Computed properties of Li2CsICl2 (I-42m)

Li2CsICl2 was modelled from Li2TlI3 (P-4m2; itself a constructed crystal) by replacing 66.7% of the I by Cl in an ordered pattern, then replacing Tl by Cs.

How was it computed?
Structure relaxed by HSE06 in our DFT code. Relaxed separately: r2SCAN (our DFT code) and the machine-learned potential PET-MAD-S 1.6.

Computing times, on virtual CPUs of a shared AMD EPYC server
Method | k-points | One run
HSE06 (our DFT code) | 4×4×4 | 56 s on 4 CPUs
r2SCAN (our DFT code) | 4×4×4 | 42 s on 1 CPU
MS2 (GPAW) | 4×4×4 | not given
rMS-RPBEl (VASP) | 4×4×4 | not given
DD-PBE0 (VASP) | 3×3×3 | not given
PET-MAD-S 1.6 | n/a | under 1 s on 1 CPU
One run is the wall time to compute the 12-atom cell from scratch, at fixed geometry with those k-points, plus any analysis of its bands, orbitals and charges, which differs between methods. One run of DD-PBE0 (VASP) leaves out the run for its permittivity.

Spin-orbit coupling is left out of the properties listed below, though the crystal holds I. The formation energy's elemental references include the I2 molecule.

Where are the atoms?
data_Li2CsICl2
_symmetry_space_group_name_H-M 'I-42m'
_symmetry_Int_Tables_number 121
_cell_length_a 6.158
_cell_length_b 6.158
_cell_length_c 18.911
_cell_angle_alpha 90
_cell_angle_beta 90
_cell_angle_gamma 90
loop_
_atom_site_label
_atom_site_fract_x
_atom_site_fract_y
_atom_site_fract_z
Li1 0.2265 0.2265 0.056
Cl1 0 0.5 0
Cl2 0 0 0.1275
I1 0 0 0.3629
Cs1 0 0.5 0.25

What is known of its stability?
At 0 K, PBEsol in our DFT code finds no imaginary vibration at the zone centre.

What does the calculation predict?
Property | Method and value
Band gap (eV) | HSE06 gives 5.60, r2SCAN gives 5.18
Formation energy (eV/atom) | HSE06 gives −1.813, r2SCAN gives −1.937, PET-MAD-S 1.6 gives −1.955
Volume per atom (Å³) | HSE06 gives 29.88, r2SCAN gives 29.50, PET-MAD-S 1.6 gives 29.30
Bulk modulus (GPa) | PET-MAD-S 1.6 gives 19

In HSE06 the gap is nearly direct. rMS-RPBEl in the program VASP disagrees on the volume per atom, giving 32.88 Å³. The hybrid DD-PBE0 in the program VASP disagrees on the band gap, giving 7.13 eV. Local-orbital LDA in the program SIESTA has no result, as it relaxes the crystal to another structure.